Relaxed crystal structures

KGe2V3O9 (Cmcm), relaxed in r2SCAN+U:
{"group": "Cmcm", "cell": {"a": 5.871, "b": 10.201, "c": 13.663}, "sites": [["K", "4c", 0, 0.1676, 0.25], ["Ge", "8f", 0, 0.4991, 0.1226], ["V", "4a", 0, 0, 0], ["V", "8d", 0.25, 0.25, 0], ["O", "4c", 0, 0.4937, 0.25], ["O", "8f", 0, 0.1676, 0.5687], ["O", "8f", 0, 0.3337, 0.0846], ["O", "16h", 0.2489, 0.4185, 0.586]]}

LiTiVO4 (P41), relaxed in r2SCAN+U:
{"group": "P4_1", "cell": {"a": 5.937, "c": 8.303}, "sites": [["Li", "4a", 0.2461, 0.2498, 0], ["Ti", "4a", 0.0014, 0.2562, 0.6217], ["V", "4a", 0.2536, 0.4997, 0.3773], ["O", "4a", 0.0207, 0.241, 0.3898], ["O", "4a", 0.0282, 0.7527, 0.3616], ["O", "4a", 0.2383, 0.4795, 0.616], ["O", "4a", 0.2477, 0.5275, 0.1352]]}

Li2TiVO4 (P4122), no spin, relaxed in r2SCAN+U:
{"group": "P4_122", "cell": {"a": 5.815, "c": 8.133}, "sites": [["Li", "4a", 0, 0.2449, 0], ["Li", "4b", 0.5, 0.2429, 0], ["Ti", "4a", 0, 0.7319, 0], ["V", "4b", 0.5, 0.7209, 0], ["O", "8d", 0.0224, 0.2495, 0.2583], ["O", "8d", 0.2446, 0.5116, 0.5021]]}

MgAlVO4 (P41), relaxed in r2SCAN+U:
{"group": "P4_1", "cell": {"a": 5.884, "c": 8.151}, "sites": [["Mg", "4a", 0.2462, 0.2479, 0], ["Al", "4a", 0.0018, 0.7586, 0.1236], ["V", "4a", 0.2472, 0.5005, 0.377], ["O", "4a", 0.0188, 0.2352, 0.392], ["O", "4a", 0.0236, 0.7585, 0.3588], ["O", "4a", 0.2291, 0.4731, 0.6191], ["O", "4a", 0.2431, 0.5337, 0.1276]]}

Li2NbV3O8 (P4332), relaxed in r2SCAN+U:
{"group": "P4_332", "cell": {"a": 8.438}, "sites": [["Li", "8c", -0.0002, -0.0002, -0.0002], ["Nb", "4b", 0.625, 0.625, 0.625], ["V", "12d", 0.125, 0.3801, 0.8699], ["O", "8c", 0.3858, 0.3858, 0.3858], ["O", "24e", 0.1106, 0.1112, 0.3807]]}

Mg2VO4 (P4122), relaxed in r2SCAN+U:
{"group": "P4_122", "cell": {"a": 5.913, "c": 8.41}, "sites": [["Mg", "4c", 0.2521, 0.2521, 0.375], ["Mg", "4a", 0, 0.2505, 0], ["V", "4b", 0.5, 0.2429, 0], ["O", "8d", 0.9734, 0.7327, 0.2531], ["O", "8d", 0.5168, 0.2657, 0.2332]]}

MgZnVO4 (P4122), relaxed in r2SCAN+U:
{"group": "P4_122", "cell": {"a": 5.9, "c": 8.383}, "sites": [["Zn", "4c", 0.2508, 0.2508, 0.375], ["Mg", "4a", 0, 0.2508, 0], ["V", "4b", 0.5, 0.2432, 0], ["O", "8d", 0.973, 0.7333, 0.2532], ["O", "8d", 0.5161, 0.2653, 0.2334]]}

LiMgZnVO4 (P41), relaxed in r2SCAN+U:
{"group": "P4_1", "cell": {"a": 5.958, "c": 8.339}, "sites": [["Li", "4a", 0.0003, 0.2536, 0], ["Mg", "4a", 0.2476, 0.5, 0.2478], ["Zn", "4a", 0.2508, 0.4999, 0.7456], ["V", "4a", 0, 0.2426, 0.4955], ["O", "4a", 0.0037, 0.2534, 0.2559], ["O", "4a", 0.0104, 0.7559, 0.2352], ["O", "4a", 0.2449, 0.5166, 0.9952], ["O", "4a", 0.2514, 0.4903, 0.4983]]}

Li3VO4 (Imma), no spin, relaxed in r2SCAN+U:
{"group": "Imma", "cell": {"a": 7.567, "b": 6.235, "c": 7.373}, "sites": [["Li", "8f", 0.1766, 0, 0], ["Li", "4e", 0, 0.25, 0.6796], ["V", "4e", 0, 0.25, 0.326], ["O", "8h", 0, 0.4795, 0.1967], ["O", "8i", 0.1753, 0.25, 0.4729]]}

LiTiVO4 (Cmc21), relaxed in r2SCAN+U:
{"group": "Cmc2_1", "cell": {"a": 5.845, "b": 10.211, "c": 9.472}, "sites": [["Li", "4a", 0, 0.3375, 0.898], ["Li", "4a", 0, -0.0037, 0.4956], ["Ti", "4a", 0, 0.1725, 0.224], ["Ti", "4a", 0, 0.3334, 0.4969], ["V", "8b", 0.2572, 0.9139, 0.2137], ["O", "4a", 0, 0.0015, 0.3091], ["O", "4a", 0, 0.328, 0.1043], ["O", "4a", 0, 0.4766, 0.3441], ["O", "8b", 0.7196, 0.7547, 0.3432], ["O", "4a", 0, 0.1654, 0.5941], ["O", "8b", 0.2509, 0.9127, 0.5971]]}
